Relaxed structures from a DFT study of interstitial Li at the I1 stacking fault on (0001) in ZnO (P63mc)

They can include metastable forms and reference structures, such as a clean host or a free molecule. Learned potentials proposed many of the starting structures, and made any amorphous part.

A guest at one site (LiO108Zn108, charge +1), relaxed in r2SCAN:
217
Lattice="9.7068 -5.6042 0 0 11.2085 0 -1.6178 0.934 23.4646" pbc="T T T"
Zn 4.855 -2.801 -0.001
Zn 8.091 -2.802 0.001
Zn 0 0.001 0.005
Zn 3.235 0.002 0.004
Zn 6.472 -0.001 -0.001
Zn 1.618 2.803 0.005
Zn 8.09 2.805 0.003
Zn 0.002 5.605 0.001
Zn 3.235 5.604 0.003
Zn 6.473 5.604 0.001
O 4.856 -2.8 1.981
O 8.096 -2.805 1.979
O 0.002 0.002 1.986
O 3.235 0.002 1.986
O 6.472 -0.002 1.981
O 1.618 2.802 1.986
O 4.847 2.799 1.977
O 8.088 2.805 1.983
O 0.003 5.606 1.981
O 3.234 5.605 1.983
O 6.472 5.603 1.981
O 1.618 8.415 1.977
Zn 6.476 -3.735 2.592
Zn 1.618 -0.93 2.611
Zn 4.852 -0.932 2.602
Zn 8.091 -0.937 2.592
Zn 0.004 1.867 2.612
Zn 3.234 1.868 2.611
Zn 6.467 1.869 2.591
Zn 1.618 4.668 2.604
Zn 4.853 4.666 2.592
Zn 8.092 4.673 2.604
Zn 0.004 7.477 2.592
Zn 3.233 7.477 2.591
O 6.482 -3.734 4.576
O 1.619 -0.926 4.599
O 4.851 -0.931 4.59
O 8.094 -0.942 4.576
O 0.007 1.865 4.599
O 3.23 1.866 4.599
O 6.462 1.871 4.575
O 1.619 4.667 4.591
O 4.851 4.662 4.576
O 8.094 4.674 4.591
O 0.007 7.481 4.576
O 3.23 7.482 4.575
Zn 8.096 -2.804 5.208
Zn 0.001 0.001 5.219
Zn 3.237 0.001 5.218
Zn 6.481 0.002 5.177
Zn 1.619 2.803 5.219
Zn 4.848 2.8 5.208
Zn 8.085 2.795 5.177
Zn -0.004 5.613 5.178
Zn 3.241 5.613 5.177
Zn 6.463 5.606 5.178
Zn 1.619 8.414 5.208
Zn 4.858 8.4 5.177
O 8.111 -2.813 7.201
O 3.248 -0.006 7.219
O 6.498 -0.003 7.162
O 1.618 2.817 7.22
O 4.833 2.791 7.201
O 8.073 2.782 7.162
O -0.009 5.63 7.162
O 3.246 5.63 7.162
O 6.445 5.601 7.162
O 1.618 8.432 7.201
O 4.871 8.387 7.162
O -0.012 11.202 7.22
Zn 4.896 -0.957 7.732
Zn 8.048 4.647 7.732
Zn 1.618 4.72 7.732
Zn 1.619 -0.919 7.834
Zn 8.107 -0.937 7.792
Zn 0.013 1.862 7.834
Zn 3.224 1.862 7.834
Zn 6.46 1.856 7.792
Zn 4.836 4.668 7.792
Zn -0.005 7.491 7.792
Zn 3.242 7.49 7.792
Zn 6.484 7.46 7.792
O 4.989 -1.011 9.725
O 7.954 4.593 9.725
O 1.618 4.828 9.725
O 8.149 -0.958 9.779
O 1.618 -0.828 9.849
O 0.092 1.817 9.849
O 3.145 1.817 9.849
O 6.42 1.831 9.779
O 4.795 4.646 9.779
O 6.523 7.435 9.779
O -0.007 7.538 9.779
O 3.244 7.538 9.779
Zn 3.451 -0.123 10.322
Zn 1.618 3.052 10.321
Zn -0.214 11.085 10.321
Zn 8.134 -2.827 10.415
Zn 6.548 -0.023 10.42
Zn 8.03 2.749 10.42
Zn 4.809 2.777 10.415
Zn 6.395 5.581 10.42
Zn -0.017 5.684 10.42
Zn 3.253 5.684 10.42
Zn 4.914 8.354 10.42
Zn 1.618 8.459 10.415
Li 1.618 0.937 11.034
O 0.072 0.043 12.327
O 3.163 0.043 12.327
O 1.618 2.719 12.326
O 4.851 -2.793 12.394
O 8.098 -2.806 12.391
O 6.463 -0.001 12.393
O 4.845 2.798 12.391
O 8.092 2.811 12.393
O 0.005 5.599 12.393
O 3.23 5.599 12.393
O 6.479 5.604 12.393
O 1.618 8.417 12.391
Zn 8.112 -4.678 13.015
Zn 6.481 -1.873 13.036
Zn 3.231 -1.843 13.015
Zn 4.83 0.926 13.015
Zn 8.089 0.935 13.038
Zn 0.019 3.721 13.015
Zn 3.217 3.721 13.015
Zn 6.461 3.731 13.036
Zn 4.853 6.539 13.038
Zn 1.618 6.551 13.036
Zn 0.004 9.366 13.015
Zn 1.618 0.935 13.281
O 8.1 -4.676 14.986
O 3.235 -1.854 14.987
O 6.475 -1.87 15.003
O 4.841 0.928 14.987
O 8.089 0.935 15.002
O 0.011 3.73 14.986
O 3.224 3.73 14.986
O 6.467 3.734 15.004
O 1.618 6.544 15.004
O 4.853 6.539 15.002
O 0 9.355 14.987
O 1.617 0.935 15.159
Zn 4.851 -2.8 15.638
Zn 8.095 -2.805 15.637
Zn 6.469 0.002 15.638
Zn 4.847 2.8 15.638
Zn 8.091 2.804 15.638
Zn 0 5.603 15.638
Zn 3.235 5.603 15.638
Zn 6.473 5.606 15.638
Zn 1.617 8.414 15.638
Zn 3.274 -0.021 15.708
Zn 1.618 2.847 15.707
Zn -0.039 11.187 15.707
O 4.851 -2.801 17.609
O 8.09 -2.802 17.608
O 6.469 0.003 17.609
O 4.852 2.802 17.609
O 8.092 2.804 17.609
O -0.001 5.603 17.608
O 3.236 5.602 17.609
O 6.473 5.607 17.608
O 1.618 8.409 17.609
O 3.244 -0.004 17.659
O 1.618 2.812 17.658
O -0.008 11.204 17.659
Zn 6.47 -1.866 18.247
Zn 8.089 0.935 18.248
Zn 6.473 3.738 18.247
Zn 1.618 6.537 18.247
Zn 4.853 6.539 18.248
Zn 8.077 -4.662 18.271
Zn 1.618 0.935 18.271
Zn 4.865 0.942 18.272
Zn -0.012 3.744 18.27
Zn 3.247 3.743 18.272
Zn 0 9.328 18.272
Zn 3.235 9.328 18.272
O 8.085 -4.667 20.238
O 6.472 -1.868 20.221
O 1.618 0.935 20.242
O 4.857 0.937 20.24
O 8.089 0.935 20.222
O -0.004 3.739 20.238
O 3.239 3.739 20.24
O 6.471 3.737 20.221
O 1.618 6.539 20.221
O 4.854 6.539 20.222
O 0 9.337 20.24
O 3.236 9.337 20.24
Zn 4.858 -2.804 20.863
Zn 8.086 -2.8 20.869
Zn -0.002 0.001 20.865
Zn 3.237 0 20.866
Zn 6.476 -0.002 20.863
Zn 1.617 2.805 20.865
Zn 4.857 2.805 20.869
Zn 8.084 2.8 20.863
Zn 0 5.609 20.863
Zn 3.235 5.61 20.863
Zn 6.468 5.603 20.863
Zn 1.618 8.402 20.869
O 4.856 -2.802 22.839
O 8.09 -2.802 22.842
O -0.001 0.003 22.841
O 3.235 0.001 22.842
O 6.474 0 22.839
O 1.616 2.803 22.841
O 4.855 2.804 22.844
O 8.088 2.802 22.839
O 0.001 5.605 22.839
O 3.236 5.607 22.839
O 6.472 5.605 22.839
O 1.618 8.406 22.844
Zn 3.233 3.737 23.462
Zn -0.001 9.344 23.462

A guest at one site (LiO108Zn108, charge +1), relaxed in r2SCAN:
217
Lattice="9.7068 -5.6042 0 0 11.2085 0 -1.6178 0.934 23.4646" pbc="T T T"
Li 1.618 0.934 1.197
O 0.08 0.046 1.915
O 3.156 0.046 1.915
O 1.618 2.71 1.915
O 4.827 -2.785 1.959
O 8.056 -2.783 1.958
O 6.444 0.015 1.959
O 4.887 2.821 1.958
O 8.116 2.819 1.959
O 0.001 5.573 1.959
O 3.235 5.573 1.959
O 6.5 5.619 1.959
O 1.618 8.368 1.958
Zn 4.811 -0.909 2.577
Zn 8.061 -0.915 2.602
Zn 6.502 1.883 2.602
Zn 1.618 4.621 2.577
Zn 4.882 4.689 2.602
Zn 8.133 4.695 2.577
Zn -0.001 7.439 2.602
Zn 3.238 7.439 2.602
Zn 6.442 7.488 2.602
Zn -0.095 1.924 2.678
Zn 3.332 1.924 2.678
Zn 1.618 10.164 2.678
O 4.838 -0.924 4.547
O 1.618 4.652 4.547
O 8.106 4.68 4.547
O 6.467 -3.73 4.57
O 8.082 -0.932 4.57
O -0.008 1.873 4.608
O 3.245 1.873 4.608
O 6.477 1.874 4.57
O 4.862 4.672 4.57
O 0.003 7.465 4.57
O 3.234 7.465 4.57
O 1.619 10.265 4.608
Zn 4.846 -2.794 5.207
Zn 8.067 -2.789 5.238
Zn 3.24 -0.002 5.242
Zn 6.461 0.004 5.207
Zn 1.618 2.806 5.241
Zn 4.877 2.816 5.238
Zn 8.098 2.81 5.207
Zn 0.003 5.593 5.207
Zn 3.234 5.593 5.207
Zn 6.483 5.608 5.207
Zn 1.618 8.38 5.238
Zn -0.003 11.207 5.241
O 4.852 -2.799 7.176
O 8.086 -2.8 7.198
O 0.001 0 7.2
O 3.236 0 7.2
O 6.468 0 7.176
O 1.619 2.802 7.2
O 4.857 2.804 7.198
O 8.092 2.805 7.176
O 0.002 5.601 7.176
O 3.235 5.601 7.176
O 6.475 5.605 7.176
O 1.618 8.403 7.198
Zn 4.858 -0.936 7.831
Zn 8.088 -0.927 7.825
Zn -0.003 1.87 7.836
Zn 3.239 1.87 7.837
Zn 6.478 1.866 7.825
Zn 1.618 4.675 7.831
Zn 4.856 4.677 7.825
Zn 8.086 4.668 7.831
Zn -0.004 7.468 7.825
Zn 3.241 7.468 7.825
Zn 6.465 7.471 7.825
Zn 1.618 10.271 7.837
O 6.47 -3.736 9.795
O 1.618 -0.935 9.805
O 4.855 -0.934 9.8
O 8.089 -0.932 9.795
O 0 1.869 9.803
O 3.237 1.869 9.805
O 6.474 1.868 9.795
O 1.619 4.671 9.799
O 4.855 4.673 9.795
O 8.089 4.67 9.799
O -0.001 7.47 9.795
O 3.238 7.471 9.795
Zn 4.853 -2.803 10.434
Zn 8.087 -2.8 10.432
Zn 0 0 10.436
Zn 3.236 0 10.436
Zn 6.472 0.001 10.434
Zn 1.618 2.803 10.436
Zn 4.857 2.804 10.431
Zn 8.091 2.801 10.434
Zn 0 5.603 10.435
Zn 3.238 5.604 10.434
Zn 6.473 5.606 10.435
Zn 1.618 8.403 10.431
O 4.854 -2.802 12.413
O 8.09 -2.802 12.411
O 0 0.002 12.415
O 3.235 0.001 12.415
O 6.472 0.001 12.413
O 1.617 2.802 12.415
O 4.855 2.803 12.411
O 8.09 2.802 12.413
O 0 5.602 12.413
O 3.237 5.604 12.413
O 6.473 5.606 12.413
O 1.618 8.405 12.411
Zn 8.091 -4.668 13.044
Zn 3.235 -1.868 13.039
Zn 6.473 -1.868 13.038
Zn 1.617 0.935 13.045
Zn 4.853 0.935 13.039
Zn 8.09 0.934 13.04
Zn -0.001 3.735 13.044
Zn 3.235 3.735 13.038
Zn 6.473 3.738 13.039
Zn 1.618 6.537 13.039
Zn 4.855 6.538 13.04
Zn 0.002 9.342 13.038
O 8.091 -4.669 15.023
O 3.237 -1.867 15.018
O 6.476 -1.871 15.017
O 1.617 0.935 15.024
O 4.853 0.933 15.018
O 8.091 0.934 15.018
O 0 3.735 15.023
O 3.231 3.733 15.017
O 6.471 3.738 15.018
O 1.616 6.538 15.018
O 4.855 6.537 15.019
O 0.001 9.346 15.017
Zn 4.856 -2.801 15.632
Zn 8.091 -2.803 15.649
Zn 0 0.002 15.648
Zn 3.234 0.001 15.641
Zn 6.472 -0.002 15.632
Zn 1.617 2.802 15.648
Zn 4.851 2.803 15.632
Zn 8.091 2.805 15.632
Zn 0 5.602 15.641
Zn 3.235 5.602 15.632
Zn 6.473 5.606 15.641
Zn 1.616 8.408 15.632
O 4.859 -2.8 17.614
O 8.093 -2.804 17.634
O 0 0.005 17.634
O 3.233 0.002 17.626
O 6.473 -0.005 17.614
O 1.615 2.8 17.634
O 4.848 2.804 17.615
O 8.093 2.807 17.614
O 0 5.601 17.626
O 3.234 5.599 17.614
O 6.475 5.606 17.626
O 1.614 8.411 17.615
Zn 6.473 -1.869 18.241
Zn 4.859 0.936 18.221
Zn 8.086 0.939 18.221
Zn 3.234 3.736 18.241
Zn 6.47 3.731 18.221
Zn 1.622 6.543 18.221
Zn 4.848 6.54 18.221
Zn 0 9.342 18.241
Zn 3.238 9.335 18.221
Zn 8.089 -4.67 18.251
Zn 1.619 0.934 18.25
Zn 0 3.737 18.251
O 6.48 -1.873 20.231
O 1.625 0.93 20.248
O 4.869 0.934 20.206
O 8.082 0.948 20.206
O 0 3.744 20.248
O 3.227 3.731 20.23
O 6.464 3.723 20.206
O 4.838 6.538 20.206
O 8.082 6.534 20.248
O 1.626 6.552 20.206
O 3.244 9.327 20.206
O 0 9.351 20.231
Zn 3.265 -0.017 20.791
Zn 6.48 0 20.831
Zn 4.849 2.795 20.831
Zn 8.086 2.81 20.831
Zn 0 5.638 20.791
Zn 3.228 5.604 20.831
Zn 6.442 5.587 20.791
Zn 1.622 8.414 20.831
Zn 4.858 8.4 20.831
Zn 8.091 -2.803 20.85
Zn 0 0.002 20.85
Zn 1.617 2.801 20.85
O 3.314 -0.045 22.785
O 6.499 -0.011 22.818
O 4.83 2.785 22.818
O 8.086 2.831 22.818
O 3.209 5.593 22.818
O 6.394 5.56 22.785
O 0 5.694 22.785
O 1.622 8.436 22.818
O 4.877 8.389 22.818
O 0.001 0.047 22.863
O -1.577 2.779 22.863
O 1.578 2.779 22.863
Zn 1.741 0.864 23.34
Zn 0.001 3.877 23.34
Zn 7.967 6.468 23.34
Zn 6.486 -1.876 23.445
Zn 4.894 0.926 23.448
Zn 8.077 0.973 23.448
Zn 3.222 3.728 23.445
Zn 6.444 3.706 23.448
Zn 4.814 6.53 23.448
Zn 1.631 6.577 23.448
Zn 3.263 9.31 23.448
Zn 0 9.357 23.445

A guest at one site (LiO108Zn108, charge +1), relaxed in r2SCAN:
217
Lattice="9.7068 -5.6042 0 0 11.2085 0 -1.6178 0.934 23.4646" pbc="T T T"
Zn 3.331 -0.055 0.071
Zn 1.618 2.913 0.07
Zn 9.611 5.549 0.07
O 8.105 -2.811 1.94
O 4.837 2.793 1.94
O 1.617 8.425 1.94
O 4.861 -2.803 1.963
O 3.244 -0.005 2.001
O 6.476 -0.006 1.963
O 1.617 2.812 2
O 8.081 2.801 1.963
O 0.002 5.612 1.963
O 3.233 5.612 1.963
O 6.466 5.598 1.963
O -0.009 11.204 2.001
Zn 6.481 -3.739 2.599
Zn 4.876 -0.947 2.631
Zn 8.097 -0.941 2.599
Zn -0.004 1.87 2.634
Zn 3.239 1.87 2.635
Zn 6.46 1.865 2.6
Zn 1.617 4.697 2.631
Zn 4.845 4.663 2.6
Zn 8.066 4.657 2.631
Zn 0.002 7.483 2.6
Zn 3.233 7.483 2.599
Zn 1.617 10.271 2.635
O 6.474 -3.736 4.569
O 1.617 -0.934 4.593
O 4.856 -0.936 4.591
O 8.09 -0.937 4.569
O 0 1.868 4.592
O 3.235 1.868 4.593
O 6.468 1.868 4.569
O 1.618 4.674 4.591
O 4.851 4.668 4.569
O 8.086 4.668 4.591
O 0.001 7.475 4.569
O 3.234 7.475 4.569
Zn 8.085 -2.8 5.224
Zn 3.238 -0.002 5.23
Zn 6.477 0.002 5.218
Zn 1.617 2.806 5.23
Zn 4.857 2.804 5.224
Zn 8.087 2.796 5.218
Zn -0.005 5.609 5.218
Zn 3.24 5.609 5.218
Zn 6.465 5.606 5.218
Zn 1.617 8.402 5.224
Zn 4.855 8.4 5.218
Zn -0.004 11.207 5.23
O 8.088 -2.802 7.192
O -0.001 0 7.197
O 3.236 0 7.198
O 6.473 0 7.188
O 1.617 2.803 7.197
O 4.854 2.803 7.192
O 8.088 2.8 7.188
O -0.002 5.605 7.188
O 3.237 5.606 7.188
O 6.469 5.605 7.188
O 1.617 8.405 7.192
O 4.854 8.404 7.188
Zn 6.471 -3.737 7.826
Zn 4.856 -0.936 7.822
Zn 8.089 -0.934 7.826
Zn -0.001 1.869 7.829
Zn 3.236 1.869 7.827
Zn 6.471 1.867 7.826
Zn 1.618 4.673 7.823
Zn 4.853 4.671 7.825
Zn 8.086 4.668 7.823
Zn -0.001 7.472 7.825
Zn 3.236 7.472 7.826
Zn 1.617 10.273 7.827
O 6.472 -3.735 9.799
O 4.853 -0.934 9.797
O 8.088 -0.935 9.799
O -0.001 1.868 9.803
O 3.235 1.87 9.801
O 6.471 1.868 9.799
O 1.619 4.67 9.797
O 4.855 4.671 9.799
O 8.09 4.669 9.797
O 0 7.47 9.799
O 3.236 7.472 9.799
O 1.616 10.274 9.801
Zn 4.854 -2.801 10.427
Zn 8.089 -2.802 10.432
Zn -0.001 0 10.431
Zn 3.234 0.001 10.424
Zn 6.47 -0.001 10.427
Zn 1.617 2.803 10.431
Zn 4.854 2.803 10.427
Zn 8.09 2.802 10.427
Zn 0 5.601 10.426
Zn 3.236 5.604 10.427
Zn 6.474 5.605 10.426
Zn 1.617 8.405 10.427
O 4.854 -2.8 12.411
O 8.09 -2.802 12.416
O 0 0.002 12.415
O 3.231 0.003 12.409
O 6.47 -0.001 12.411
O 1.616 2.802 12.415
O 4.853 2.804 12.411
O 8.091 2.802 12.411
O 0 5.599 12.409
O 3.237 5.603 12.411
O 6.476 5.607 12.409
O 1.616 8.406 12.411
Zn 8.091 -4.669 13.042
Zn 3.234 -1.865 13.025
Zn 6.472 -1.869 13.035
Zn 1.616 0.935 13.04
Zn 4.85 0.934 13.025
Zn 8.091 0.932 13.025
Zn 0 3.734 13.042
Zn 3.234 3.735 13.034
Zn 6.473 3.739 13.025
Zn 1.616 6.536 13.025
Zn 4.856 6.538 13.025
Zn 0 9.343 13.034
O 8.093 -4.668 15.027
O 3.234 -1.862 15.007
O 6.474 -1.869 15.02
O 1.614 0.937 15.026
O 4.848 0.933 15.007
O 8.093 0.93 15.007
O 0 3.732 15.027
O 3.233 3.735 15.019
O 6.473 3.742 15.008
O 1.614 6.534 15.008
O 4.859 6.537 15.007
O 0 9.344 15.019
Zn 8.089 -2.802 15.644
Zn 0 0 15.644
Zn 3.234 0.001 15.633
Zn 6.469 0.006 15.615
Zn 1.618 2.802 15.643
Zn 4.859 2.801 15.614
Zn 8.085 2.798 15.615
Zn 0 5.603 15.634
Zn 3.238 5.61 15.615
Zn 6.473 5.606 15.634
Zn 1.622 8.402 15.614
Zn 4.848 8.406 15.615
O 8.082 -2.798 17.642
O 3.227 0.006 17.623
O 6.464 0.014 17.599
O 1.625 2.807 17.641
O 4.869 2.803 17.599
O 8.082 2.789 17.599
O 0 5.595 17.624
O 3.244 5.618 17.599
O 6.48 5.61 17.624
O 1.626 8.394 17.599
O 4.838 8.407 17.599
O 0 11.201 17.641
Zn 8.091 -4.669 18.243
Zn 6.442 -1.85 18.184
Zn 1.617 0.935 18.243
Zn 4.849 0.942 18.224
Zn 8.085 0.927 18.225
Zn 0 3.735 18.243
Zn 6.48 3.737 18.224
Zn 3.265 3.754 18.184
Zn 1.622 6.532 18.224
Zn 4.858 6.546 18.225
Zn 0 9.307 18.184
Zn 3.228 9.341 18.224
O 6.394 -1.823 20.178
O 8.086 0.906 20.211
O 4.83 0.952 20.211
O 6.498 3.748 20.211
O 3.313 3.782 20.178
O 1.621 6.51 20.211
O 4.877 6.556 20.211
O 0 9.251 20.178
O 3.209 9.352 20.211
O 8.129 -4.646 20.256
O 1.578 0.958 20.256
O 0 3.69 20.256
Zn 7.967 -2.731 20.733
Zn 1.74 2.873 20.733
Zn 0 11.068 20.733
Zn 3.222 0.009 20.838
Zn 6.444 0.031 20.841
Zn 4.893 2.811 20.841
Zn 8.076 2.764 20.841
Zn 0 5.589 20.838
Zn 3.263 5.635 20.841
Zn 6.485 5.613 20.838
Zn 1.63 8.368 20.841
Zn 4.814 8.415 20.841
Li 0 1.869 22.054
O 4.881 -2.816 22.816
O 3.268 -0.019 22.816
O 6.498 -0.016 22.817
O 0 0.093 22.772
O -1.538 2.757 22.772
O 1.538 2.757 22.772
O 4.825 2.788 22.817
O 8.09 2.834 22.817
O 0 5.643 22.816
O 3.209 5.588 22.817
O 6.438 5.586 22.816
O 1.617 8.438 22.817
Zn 6.514 -1.892 23.435
Zn 3.192 3.712 23.435
Zn 0 9.391 23.435
Zn 4.883 0.919 23.46
Zn 8.087 0.968 23.46
Zn 6.443 3.718 23.46
Zn 4.823 6.524 23.46
Zn 1.619 6.572 23.46
Zn 3.264 9.323 23.46

A guest at one site (LiO108Zn108, charge +1), relaxed in r2SCAN:
217
Lattice="9.7068 -5.6042 0 0 11.2085 0 -1.6178 0.934 23.4646" pbc="T T T"
Zn 8.091 -2.802 0.001
Zn 0.002 0.002 0.009
Zn 3.234 0.002 0.009
Zn 1.618 2.801 0.009
Zn 4.852 2.802 0.002
Zn 1.618 8.409 0.002
O 4.852 -2.796 1.975
O 8.092 -2.803 1.987
O 0.004 0.003 1.995
O 3.232 0.003 1.995
O 6.465 -0.001 1.975
O 1.618 2.799 1.995
O 4.85 2.801 1.987
O 8.09 2.808 1.975
O 0.004 5.601 1.975
O 3.231 5.601 1.975
O 6.477 5.604 1.975
O 1.618 8.411 1.987
Zn 1.618 -0.933 2.612
Zn 4.852 -0.932 2.601
Zn 8.087 -0.928 2.582
Zn 0 1.869 2.612
Zn 3.236 1.869 2.612
Zn 6.477 1.868 2.582
Zn 1.618 4.669 2.601
Zn 4.855 4.677 2.582
Zn 8.09 4.672 2.601
Zn -0.004 7.469 2.582
Zn 3.239 7.469 2.582
Zn 6.465 7.472 2.582
O 4.845 -0.928 4.591
O 8.081 -0.92 4.567
O -0.007 1.873 4.61
O 3.243 1.873 4.61
O 6.487 1.869 4.567
O 1.618 4.661 4.591
O 4.861 4.685 4.567
O 8.098 4.676 4.591
O -0.008 7.46 4.567
O 3.243 7.46 4.567
O 6.456 7.473 4.567
O 1.618 10.267 4.61
Zn 8.059 -2.784 5.151
Zn 0.001 0.002 5.211
Zn 3.234 0.002 5.212
Zn 6.467 0.008 5.192
Zn 1.618 2.802 5.211
Zn 4.883 2.82 5.151
Zn 8.097 2.803 5.192
Zn -0.004 5.598 5.192
Zn 3.24 5.598 5.192
Zn 6.476 5.612 5.192
Zn 1.618 8.373 5.151
Zn 4.845 8.408 5.192
O 8.011 -2.756 7.145
O 4.932 2.848 7.145
O 1.618 8.317 7.145
O 0.04 0.024 7.225
O 3.195 0.024 7.225
O 6.448 0.019 7.179
O 1.618 2.757 7.225
O 8.116 2.814 7.179
O -0.004 5.576 7.179
O 3.239 5.576 7.179
O 6.495 5.623 7.179
O 4.826 8.419 7.179
Zn -0.123 1.94 7.699
Zn 3.359 1.94 7.699
Zn 1.618 10.133 7.699
Zn 4.84 -0.925 7.807
Zn 8.062 -0.903 7.809
Zn 6.511 1.877 7.809
Zn 1.618 4.656 7.807
Zn 4.881 4.701 7.809
Zn 8.102 4.679 7.807
Zn -0.012 7.434 7.809
Zn 3.248 7.434 7.809
Zn 6.431 7.482 7.809
Li 1.618 0.935 9.017
O 1.618 -0.842 9.739
O 0.079 1.823 9.738
O 3.157 1.823 9.738
O 6.499 -3.749 9.785
O 4.889 -0.953 9.785
O 8.115 -0.95 9.785
O 6.444 1.855 9.785
O 1.618 4.712 9.785
O 4.827 4.654 9.785
O 8.054 4.651 9.785
O 0.002 7.505 9.785
O 3.234 7.504 9.785
Zn 8.132 -2.826 10.405
Zn 6.503 -0.012 10.431
Zn 4.811 2.778 10.405
Zn 8.062 2.783 10.431
Zn -0.004 5.639 10.43
Zn 3.24 5.639 10.431
Zn 6.44 5.592 10.43
Zn 4.881 8.387 10.431
Zn 1.618 8.457 10.406
Zn 3.333 -0.055 10.5
Zn 1.618 2.915 10.5
Zn -0.096 11.154 10.5
O 4.86 -2.803 12.403
O 8.106 -2.811 12.38
O 3.242 -0.002 12.433
O 6.476 -0.004 12.403
O 1.618 2.81 12.433
O 4.837 2.793 12.38
O 8.083 2.801 12.403
O 0.002 5.612 12.403
O 3.234 5.612 12.403
O 6.466 5.6 12.403
O 1.618 8.426 12.38
O -0.006 11.206 12.433
Zn 6.485 -1.875 13.038
Zn 6.458 3.729 13.038
Zn 1.618 6.555 13.038
Zn 1.618 0.935 13.061
Zn 4.872 0.939 13.063
Zn 8.089 0.935 13.054
Zn -0.012 3.751 13.062
Zn 3.248 3.751 13.062
Zn 4.854 6.539 13.054
Zn 8.071 6.543 13.062
Zn -0.006 9.324 13.062
Zn 3.242 9.324 13.063
O 8.086 -4.669 15.023
O 6.476 -1.87 15.007
O 1.618 0.935 15.024
O 4.856 0.935 15.024
O 8.089 0.935 15.019
O -0.002 3.74 15.023
O 3.238 3.74 15.024
O 6.466 3.734 15.008
O 1.618 6.545 15.008
O 4.853 6.539 15.019
O -0.001 9.338 15.024
O 3.237 9.338 15.024
Zn 4.86 -2.801 15.659
Zn 8.088 -2.801 15.665
Zn -0.002 0 15.66
Zn 3.237 0 15.661
Zn 6.474 -0.005 15.659
Zn 1.618 2.805 15.66
Zn 4.854 2.803 15.666
Zn 8.083 2.803 15.659
Zn 0.003 5.611 15.659
Zn 3.232 5.611 15.659
Zn 6.468 5.6 15.659
Zn 1.618 8.407 15.666
O 4.855 -2.801 17.629
O 8.089 -2.801 17.632
O 0 0.001 17.629
O 3.236 0.001 17.631
O 6.472 -0.001 17.629
O 1.618 2.804 17.629
O 4.854 2.803 17.634
O 8.087 2.803 17.629
O 0.001 5.606 17.629
O 3.235 5.606 17.629
O 6.471 5.604 17.629
O 1.618 8.407 17.634
Zn 8.089 -4.67 18.264
Zn 3.237 -1.867 18.264
Zn 6.472 -1.867 18.267
Zn 1.617 0.935 18.264
Zn 4.854 0.934 18.264
Zn 8.089 0.935 18.263
Zn 0.001 3.738 18.264
Zn 3.234 3.738 18.264
Zn 6.471 3.737 18.267
Zn 1.618 6.539 18.267
Zn 4.854 6.539 18.263
Zn -0.001 9.342 18.264
O 8.09 -4.669 20.238
O 3.236 -1.867 20.238
O 6.473 -1.868 20.24
O 1.616 0.936 20.238
O 4.853 0.935 20.238
O 8.089 0.935 20.237
O 0 3.736 20.238
O 3.234 3.737 20.238
O 6.471 3.737 20.24
O 1.618 6.539 20.24
O 4.854 6.539 20.237
O -0.001 9.343 20.238
Zn 4.854 -2.801 20.865
Zn 8.091 -2.802 20.869
Zn 0 0.002 20.869
Zn 3.233 0.002 20.863
Zn 6.471 0 20.865
Zn 1.617 2.802 20.869
Zn 4.852 2.803 20.864
Zn 8.09 2.803 20.865
Zn -0.001 5.603 20.864
Zn 3.236 5.604 20.865
Zn 6.473 5.607 20.864
Zn 1.617 8.408 20.864
O 4.854 -2.8 22.844
O 8.091 -2.802 22.848
O 0 0.003 22.848
O 3.231 0.004 22.841
O 6.47 0 22.844
O 1.616 2.802 22.848
O 4.852 2.805 22.843
O 8.091 2.803 22.844
O 0 5.599 22.842
O 3.237 5.604 22.844
O 6.476 5.608 22.842
O 1.616 8.407 22.843
Zn 3.235 -1.864 23.457
Zn 4.851 0.935 23.457
Zn 6.472 3.74 23.457
Zn -1.616 6.537 23.457
Zn 1.616 6.537 23.457
Zn 4.856 6.539 23.457
